Relaxed structures: Pm-3m SrHg(100) on Fm-3m YSe(100)

1 cell of SrHg(100) on 1 of YSe(100), with [001] along [011]; the film is strained by +2.8% and +2.8% in the plane and −2.2% along its normal. The learned potential PET-MAD placed the film on the substrate, for up to three pairs of terminations. DFT then relaxed up to 6 Å on each side of the interface, with the rest of the substrate held and the rest of the film rigid, and the same atoms of each slab alone.

The interface (3 Hg, 5 Se, 3 Sr and 5 Y atoms), relaxed in r2SCAN+rVV10:
16
Lattice="4.0599 0 0 0 4.0599 0 0 0 38.4" pbc="T T F"
Se 2.03 2.028 7.155
Y 0 4.057 7.552
Y 2.03 2.024 10.129
Se 4.059 4.055 10.275
Y 0 0 13.066
Se 2.03 2.03 13.066
Se 0 4.057 15.922
Y 2.03 2.027 15.955
Y 0.002 4.055 18.715
Se 2.032 2.026 18.837
Sr 2.032 2.021 21.918
Hg 0.002 4.05 23.684
Sr 2.031 2.018 25.647
Hg 0.001 4.047 27.532
Sr 2.029 2.011 29.453
Hg 4.058 4.037 31.213

The strained slab of Pm-3m SrHg(100) alone (3 Hg and 3 Sr atoms), relaxed in r2SCAN+rVV10:
6
Lattice="4.0599 0 0 0 4.0599 0 0 0 22.4" pbc="T T F"
Sr 2.026 2.013 6.51
Hg 4.056 4.045 8.324
Sr 2.027 2.012 10.301
Hg 4.055 4.043 12.209
Sr 2.023 2.008 14.13
Hg 4.053 4.034 15.89

The interface (3 Hg, 5 Se, 3 Sr and 5 Y atoms), relaxed in r2SCAN+rVV10:
16
Lattice="4.0599 0 0 0 4.0599 0 0 0 38.4" pbc="T T F"
Se 2.03 2.028 7.361
Y 0 4.057 7.758
Y 2.03 2.024 10.335
Se 4.059 4.055 10.481
Y 0 0 13.272
Se 2.03 2.03 13.272
Y 2.017 2.026 16.083
Se 4.047 4.056 16.248
Se 2.008 2.022 18.916
Y 4.047 4.05 19.28
Hg 3.425 2.001 21.76
Sr 1.281 4.03 23.419
Hg 3.282 1.997 25.339
Sr 1.236 4.025 27.192
Hg 3.265 1.996 29.174
Sr 1.234 4.024 30.982

The strained slab of Pm-3m SrHg(100) alone (3 Hg and 3 Sr atoms), relaxed in r2SCAN+rVV10:
6
Lattice="4.0599 0 0 0 4.0599 0 0 0 22.4" pbc="T T F"
Hg 3.241 1.977 6.585
Sr 1.211 4.009 8.294
Hg 3.242 1.98 10.194
Sr 1.213 4.01 12.102
Hg 3.241 1.98 14.084
Sr 1.21 4.008 15.892
